Relaxed structures from a DFT study of HfCl4 adsorbed on bare amorphous Al2O3

They can include metastable forms and reference structures, such as a clean host or a free molecule. Learned potentials proposed many of the starting structures, and made any amorphous part.

A slab (Al36Cl4H6HfO57), relaxed in r2SCAN+rVV10 with the first 52 atoms held:
104
Lattice="10.3634 0 0 -0.0736 10.699 0 0 0 31" pbc="T T F"
H 0.559 4.656 5
H 9.607 0.713 5.199
H 5.632 10.403 5.731
O 0.467 5.129 5.829
O 9.748 10.666 5.761
H 9.216 6.821 6.071
O 5.081 10.394 6.52
H 5.85 3.325 6.611
H 1.074 0.032 6.696
O 8.667 6.339 6.703
O 9.895 2.857 6.856
O 7.309 9.059 6.923
O 7.394 1.112 7.008
O 5.21 2.731 7.013
O 2.407 3.369 7.13
Al 9.449 4.684 7.081
Al 1.776 5.05 7.104
O 2.843 6.349 7.106
Al 8.641 10.293 7.097
O 1.708 0.529 7.281
Al 1.059 2.227 7.485
Al 5.694 1.061 7.626
O 7.882 4.029 7.639
O 9.609 8.793 7.656
Al 8.473 2.212 7.85
Al 5.698 9.097 7.78
Al 8.071 7.673 7.858
O 3.776 9.044 8.201
Al 3.864 3.176 8.336
O 0.419 4.942 8.326
O 9.387 0.712 8.424
Al 3.141 7.388 8.432
O 4.031 1.361 8.509
O 6.329 7.542 8.528
Al 2.936 10.63 8.5
O 5.972 10.427 8.972
Al 6.879 4.149 9.114
O 0.801 2.328 9.245
O 5.134 4.168 9.174
Al 10.305 8.272 9.16
O 1.593 7.613 9.329
O 9.011 7.104 9.36
O 7.605 2.534 9.503
O 2.728 4.054 9.619
Al 0.226 0.58 9.739
O 4.096 6.629 9.674
Al 0.954 4.024 9.782
O 1.936 10.629 9.955
O 7.274 5.504 10.122
Al 5.875 6.843 10.183
O 9.971 9.604 10.252
Al 4.009 4.947 10.604
Al 5.849 10.138 10.676
Al 8.949 6.042 10.774
Al 8.113 1.867 11.031
O 10.122 4.602 10.962
Al 1.852 7.172 11.048
O 9.79 1.388 11.173
O 6.232 8.414 11.15
O 7.269 0.364 11.407
O 0.103 7.293 11.468
O 2.455 5.615 11.614
O 5.202 5.957 11.642
O 4.375 10.559 11.586
O 4.552 3.444 11.706
Al 2.474 10.372 11.698
O 2.552 8.506 11.945
Al 10.099 8.963 11.909
O 2.236 1.452 12.336
O 8.543 5.753 12.527
O 0.771 10.229 12.535
O 7.589 2.689 12.579
Al 0.415 1.273 12.684
O 8.527 8.968 12.725
Al 3.44 2.599 12.841
Al 9.941 4.611 12.787
Al 6.852 8.381 12.813
Al 5.897 3.204 12.871
Al 7.888 10.606 13.003
O -0.019 2.947 13.256
Al 4.85 0.035 13.371
Al 2.388 5.368 13.384
Al 5.097 6.061 13.359
O 4.951 1.793 13.556
O 6.355 9.944 13.59
O 0.69 5.576 13.744
O 9.147 0.845 13.789
O 6.076 4.655 13.834
O 6.465 7.09 13.846
Al 2.674 8.358 13.773
O 2.967 3.867 13.865
O 3.514 6.692 13.9
O 3.504 9.835 14.043
Al 8.825 2.546 14.123
Al 7.634 5.699 14.077
O 1.133 8.126 14.509
O 8.588 4.226 14.588
Al 0.19 6.799 14.931
O 8.849 6.512 15.303
Cl 8.916 2.284 16.457
Hf 8.813 4.837 16.626
Cl 6.513 5.32 16.777
Cl 0.871 5.707 16.776
Cl 9.035 4.607 18.956

A slab (Al36Cl4H6HfO57), relaxed in r2SCAN+rVV10 with the first 52 atoms held:
104
Lattice="10.3634 0 0 -0.0736 10.699 0 0 0 31" pbc="T T F"
H 0.559 4.656 5
H 9.607 0.713 5.199
H 5.632 10.403 5.731
O 0.467 5.129 5.829
O 9.748 10.666 5.761
H 9.216 6.821 6.071
O 5.081 10.394 6.52
H 5.85 3.325 6.611
H 1.074 0.032 6.696
O 8.667 6.339 6.703
O 9.895 2.857 6.856
O 7.309 9.059 6.923
O 7.394 1.112 7.008
O 5.21 2.731 7.013
O 2.407 3.369 7.13
Al 9.449 4.684 7.081
Al 1.776 5.05 7.104
O 2.843 6.349 7.106
Al 8.641 10.293 7.097
O 1.708 0.529 7.281
Al 1.059 2.227 7.485
Al 5.694 1.061 7.626
O 7.882 4.029 7.639
O 9.609 8.793 7.656
Al 8.473 2.212 7.85
Al 5.698 9.097 7.78
Al 8.071 7.673 7.858
O 3.776 9.044 8.201
Al 3.864 3.176 8.336
O 0.419 4.942 8.326
O 9.387 0.712 8.424
Al 3.141 7.388 8.432
O 4.031 1.361 8.509
O 6.329 7.542 8.528
Al 2.936 10.63 8.5
O 5.972 10.427 8.972
Al 6.879 4.149 9.114
O 0.801 2.328 9.245
O 5.134 4.168 9.174
Al 10.305 8.272 9.16
O 1.593 7.613 9.329
O 9.011 7.104 9.36
O 7.605 2.534 9.503
O 2.728 4.054 9.619
Al 0.226 0.58 9.739
O 4.096 6.629 9.674
Al 0.954 4.024 9.782
O 1.936 10.629 9.955
O 7.274 5.504 10.122
Al 5.875 6.843 10.183
O 9.971 9.604 10.252
Al 4.009 4.947 10.604
Al 5.85 10.138 10.676
Al 8.948 6.042 10.774
Al 8.113 1.867 11.031
O 10.122 4.602 10.96
Al 1.852 7.172 11.047
O 9.791 1.388 11.173
O 6.233 8.414 11.15
O 7.27 0.364 11.406
O 0.103 7.292 11.468
O 2.455 5.614 11.614
O 5.202 5.957 11.642
O 4.376 10.559 11.586
O 4.553 3.444 11.706
Al 2.474 10.373 11.697
O 2.553 8.506 11.944
Al 10.1 8.963 11.909
O 2.237 1.453 12.335
O 8.544 5.75 12.529
O 0.771 10.23 12.534
O 7.59 2.69 12.579
Al 0.416 1.273 12.683
O 8.528 8.968 12.726
Al 3.442 2.599 12.841
Al 9.944 4.611 12.784
Al 6.853 8.381 12.813
Al 5.898 3.204 12.871
Al 7.889 10.607 13.002
O -0.017 2.948 13.254
Al 4.851 0.035 13.37
Al 2.389 5.367 13.384
Al 5.098 6.062 13.359
O 4.953 1.793 13.555
O 6.356 9.944 13.59
O 0.69 5.575 13.743
O 9.148 0.845 13.789
O 6.075 4.655 13.834
O 6.467 7.089 13.846
Al 2.675 8.358 13.771
O 2.968 3.867 13.865
O 3.514 6.692 13.899
O 3.504 9.835 14.041
Al 8.831 2.546 14.126
Al 7.634 5.697 14.079
O 1.132 8.128 14.502
O 8.583 4.222 14.593
Al 0.19 6.801 14.927
O 8.851 6.511 15.301
Cl 8.965 2.288 16.46
Hf 8.822 4.838 16.627
Cl 6.52 5.315 16.779
Cl 0.876 5.717 16.776
Cl 9.041 4.613 18.958

A slab (Al36Cl4H6HfO57), relaxed in r2SCAN+rVV10 with the first 52 atoms held:
104
Lattice="10.3634 0 0 -0.0736 10.699 0 0 0 31" pbc="T T F"
H 0.559 4.656 5
H 9.607 0.713 5.199
H 5.632 10.403 5.731
O 0.467 5.129 5.829
O 9.748 10.666 5.761
H 9.216 6.821 6.071
O 5.081 10.394 6.52
H 5.85 3.325 6.611
H 1.074 0.032 6.696
O 8.667 6.339 6.703
O 9.895 2.857 6.856
O 7.309 9.059 6.923
O 7.394 1.112 7.008
O 5.21 2.731 7.013
O 2.407 3.369 7.13
Al 9.449 4.684 7.081
Al 1.776 5.05 7.104
O 2.843 6.349 7.106
Al 8.641 10.293 7.097
O 1.708 0.529 7.281
Al 1.059 2.227 7.485
Al 5.694 1.061 7.626
O 7.882 4.029 7.639
O 9.609 8.793 7.656
Al 8.473 2.212 7.85
Al 5.698 9.097 7.78
Al 8.071 7.673 7.858
O 3.776 9.044 8.201
Al 3.864 3.176 8.336
O 0.419 4.942 8.326
O 9.387 0.712 8.424
Al 3.141 7.388 8.432
O 4.031 1.361 8.509
O 6.329 7.542 8.528
Al 2.936 10.63 8.5
O 5.972 10.427 8.972
Al 6.879 4.149 9.114
O 0.801 2.328 9.245
O 5.134 4.168 9.174
Al 10.305 8.272 9.16
O 1.593 7.613 9.329
O 9.011 7.104 9.36
O 7.605 2.534 9.503
O 2.728 4.054 9.619
Al 0.226 0.58 9.739
O 4.096 6.629 9.674
Al 0.954 4.024 9.782
O 1.936 10.629 9.955
O 7.274 5.504 10.122
Al 5.875 6.843 10.183
O 9.971 9.604 10.252
Al 4.009 4.947 10.604
Al 5.851 10.144 10.688
Al 8.942 6.039 10.775
O 10.155 4.637 10.942
Al 8.089 1.851 11.036
O 9.779 1.419 11.143
Al 1.833 7.185 11.052
O 6.247 8.407 11.137
O 7.251 0.36 11.479
O 0.078 7.301 11.501
O 2.427 5.63 11.646
O 5.204 5.967 11.649
O 4.361 10.56 11.578
O 4.522 3.492 11.733
Al 2.46 10.4 11.69
O 2.566 8.514 11.917
Al 10.077 8.994 11.923
O 2.176 1.507 12.3
O 7.535 2.747 12.522
O 0.781 10.248 12.501
O 8.573 5.649 12.556
Al 0.365 1.293 12.678
Al 10.038 4.614 12.733
Al 3.385 2.626 12.828
Al 6.848 8.367 12.802
O 8.517 8.975 12.779
Al 5.848 3.189 12.924
Al 7.834 10.61 13.133
O 10.223 2.98 13.277
Al 4.824 0.042 13.37
Al 2.391 5.399 13.421
Al 5.097 6.069 13.363
O 4.854 1.794 13.515
O 6.286 9.874 13.588
O 9.224 0.84 13.704
Al 2.672 8.392 13.726
O 0.683 5.564 13.845
O 6.502 7.054 13.836
O 2.928 3.882 13.885
O 6.04 4.654 13.903
O 3.517 6.725 13.915
O 3.452 9.877 14.034
Al 8.625 2.495 14.073
Al 7.634 5.628 14.064
O 1.092 8.199 14.389
O 8.45 4.133 14.808
Al 0.134 6.92 14.857
O 8.838 6.477 15.253
Cl 7.142 1.605 15.476
Hf 9.184 4.808 16.514
Cl 0.076 2.852 16.826
Cl 0.816 6.258 16.955
Cl 7.489 4.952 18.068
